Relaxed point defects in NiPt3Si4 (Pm)

Each is one defect in a periodic cell, named by the atoms that it adds and removes. Nearby atoms may have rearranged, and its site needn't be the most stable one. Unless it was free, the lattice is the bulk crystal's, which may come from another functional.

One interstitial H atom (HNi2Pt6Si8), relaxed in r2SCAN with the lattice free:
17
Lattice="11.0049 0.0001 0.0931 16.5074 3.5477 0.1396 16.536 0.0002 6.1231" pbc="T T T"
Si 10.116 1.73 0.599
Si 15.52 1.73 0.561
Pt 24.812 3.5 1.379
Pt 30.314 3.508 1.425
H 16.642 1.73 1.744
Ni 22.061 3.494 1.944
Ni 27.564 3.514 1.99
Si 23.744 1.73 2.624
Si 18.393 1.73 2.653
Si 25.869 3.482 3.619
Si 31.371 3.527 3.666
Pt 22.081 1.73 4.295
Pt 27.613 1.73 4.332
Pt 24.855 1.73 4.999
Pt 30.337 1.73 5.027
Si 34.016 3.511 5.837
Si 39.518 3.497 5.883
